Relaxed structures from a DFT study of one O atom on free-standing graphene with a single C vacancy

They can include metastable forms, forms that only their symmetry keeps from distorting, and reference structures, such as a clean host or a free molecule. Many lattices were held, and may come from another functional. Learned potentials proposed many of the starting structures, and made any amorphous part.

A sheet (71 C and 1 O atoms), relaxed in r2SCAN+rVV10:
72
Lattice="14.7365 0 0 -7.3683 12.7622 0 0 0 14" pbc="T T F"
C 2.446 0.005 6.941
C 4.907 0 6.902
C 7.365 -0.001 6.894
C 9.822 0 6.905
C 12.282 0.005 6.946
C 4.911 1.417 6.913
C 7.365 1.416 6.903
C 9.818 1.417 6.917
C 1.226 2.119 6.94
C 3.678 2.125 6.927
C 6.136 2.126 6.908
C 8.593 2.127 6.91
C 11.051 2.125 6.932
C 13.503 2.118 6.943
C -1.228 3.546 6.907
C 1.221 3.546 6.905
C 3.682 3.546 6.911
C 6.138 3.545 6.91
C 8.592 3.545 6.912
C 11.047 3.546 6.916
C -0.003 4.253 6.895
C 2.453 4.252 6.899
C 4.908 4.253 6.906
C 7.365 4.253 6.91
C 9.821 4.252 6.91
C 12.276 4.252 6.903
C -2.458 5.67 6.89
C -0.003 5.674 6.882
C 2.451 5.67 6.887
C 4.908 5.672 6.9
C 7.365 5.67 6.911
C 9.822 5.672 6.903
C -1.231 6.38 6.88
C 1.224 6.38 6.879
C 3.681 6.38 6.891
C 6.137 6.381 6.908
C 8.592 6.381 6.909
C 11.049 6.38 6.894
C -3.688 7.8 6.89
C -1.231 7.798 6.875
C 1.224 7.798 6.874
C 3.681 7.8 6.889
C 6.135 7.796 6.914
C 8.594 7.796 6.915
C -2.459 8.508 6.881
C -0.004 8.507 6.872
C 2.452 8.508 6.88
C 4.91 8.508 6.902
C 7.365 8.51 6.93
C 9.819 8.508 6.903
C -4.913 9.928 6.908
C -2.457 9.924 6.884
C -0.004 9.925 6.876
C 2.45 9.923 6.884
C 4.906 9.927 6.908
C -3.688 10.634 6.897
C -1.232 10.634 6.881
C 1.225 10.634 6.882
C 3.681 10.634 6.898
C 6.144 10.636 6.944
C 8.585 10.636 6.942
C -3.688 12.049 6.907
C 3.681 12.048 6.91
C -1.233 12.052 6.89
C 1.226 12.052 6.892
C 2.463 1.423 6.951
C 12.267 1.423 6.956
C -0.004 1.481 6.957
C 7.365 9.913 6.954
C -6.091 12.021 6.957
C 6.082 12.021 6.962
O 14.733 -0.001 7.128

A sheet (71 C and 1 O atoms), relaxed in r2SCAN+rVV10:
72
Lattice="14.7365 0 0 -7.3683 12.7622 0 0 0 14" pbc="T T F"
O -0.001 0 0.007
C 2.45 0.005 0.002
C 4.91 0.002 0.001
C 7.367 0 0.001
C 9.823 0.001 0.002
C 12.283 0.005 0.003
C 2.465 1.424 0.003
C 4.913 1.418 0.001
C 7.367 1.417 0.001
C 9.82 1.418 0.002
C 12.269 1.424 0.003
C -0.001 1.485 0.003
C 1.229 2.122 0.002
C 3.68 2.126 0.002
C 6.138 2.127 0.001
C 8.596 2.128 0.001
C 11.054 2.126 0.002
C 13.505 2.121 0.002
C -1.226 3.548 0.002
C 1.224 3.548 0.002
C 3.684 3.548 0.002
C 6.14 3.546 0.001
C 8.594 3.546 0.001
C 11.05 3.548 0.002
C -0.001 4.255 0.001
C 2.455 4.253 0.001
C 4.91 4.254 0.001
C 7.367 4.254 0.001
C 9.823 4.253 0.001
C 12.278 4.253 0.001
C -2.456 5.672 0.001
C -0.001 5.676 0.001
C 2.454 5.672 0.001
C 4.91 5.673 0.001
C 7.367 5.671 0.001
C 9.824 5.673 0.001
C -3.686 6.381 0.001
C -1.229 6.382 0.001
C 1.226 6.382 0.001
C 3.683 6.381 0.001
C 6.139 6.382 0.001
C 8.594 6.382 0.001
C -3.685 7.801 0.001
C -1.229 7.8 0.001
C 1.226 7.8 0.001
C 3.683 7.801 0.001
C 6.138 7.797 0.002
C 8.596 7.797 0.002
C -2.457 8.509 0.001
C -0.001 8.508 0.001
C 2.454 8.509 0.001
C 4.912 8.508 0.002
C 7.367 8.511 0.002
C 9.821 8.508 0.001
C -4.909 9.928 0.002
C -2.454 9.925 0.001
C -0.001 9.926 0.001
C 2.451 9.924 0.001
C 4.907 9.928 0.002
C 7.367 9.914 0.003
C -3.685 10.635 0.001
C -1.23 10.635 0.001
C 1.227 10.635 0.001
C 3.682 10.635 0.002
C 6.145 10.636 0.003
C 8.588 10.637 0.002
C -6.085 12.021 0.003
C -3.685 12.049 0.002
C 3.682 12.049 0.002
C 6.082 12.02 0.003
C -1.23 12.053 0.001
C 1.228 12.053 0.001
